Relaxed crystal structures

MnCrO4 (P-1), relaxed in r2SCAN+U:
{"group": "P-1", "cell": {"a": 7.315, "b": 4.394, "c": 5.266, "alpha": 90.17, "beta": 94.01, "gamma": 90.28}, "sites": [["Mn", "1a", 0, 0, 0], ["Cr", "2i", 0.3317, -0.0009, 0.3367], ["Cr", "1g", 0, 0.5, 0.5], ["Mn", "2i", 0.3338, 0.4994, 0.8342], ["O", "2i", 0.1046, 0.3009, 0.7976], ["O", "2i", 0.4351, 0.3014, 0.1285], ["O", "2i", 0.7665, 0.3008, 0.462], ["O", "2i", 0.0987, 0.1999, 0.2975], ["O", "2i", 0.4339, 0.2004, 0.6265], ["O", "2i", 0.7698, 0.1972, 0.9608]]}

MnCr2O6 (P21), relaxed in r2SCAN+U:
{"group": "P2_1", "cell": {"a": 7.477, "b": 4.292, "c": 5.349, "beta": 102.13}, "sites": [["Cr", "2a", -0.0003, 0, 0.7507], ["Mn", "2a", 0.3345, -0.001, 0.5563], ["Cr", "2a", 0.6663, 0.002, 0.9472], ["O", "2a", 0.109, 0.2781, 1.0097], ["O", "2a", 0.8889, 0.7202, 0.4886], ["O", "2a", 0.2238, 0.7705, 0.7884], ["O", "2a", 0.7767, 0.2323, 0.7158], ["O", "2a", 0.4418, 0.2337, 0.8513], ["O", "2a", 0.5524, 0.7633, 0.652]]}

MnCr2O6 (P-31m), relaxed in r2SCAN+U:
{"group": "P-31m", "cell": {"a": 4.801, "c": 4.188}, "sites": [["Mn", "1a", 0, 0, 0], ["Cr", "2d", "1/3", "2/3", 0.5], ["O", "6k", 0.3406, 0, 0.2512]]}
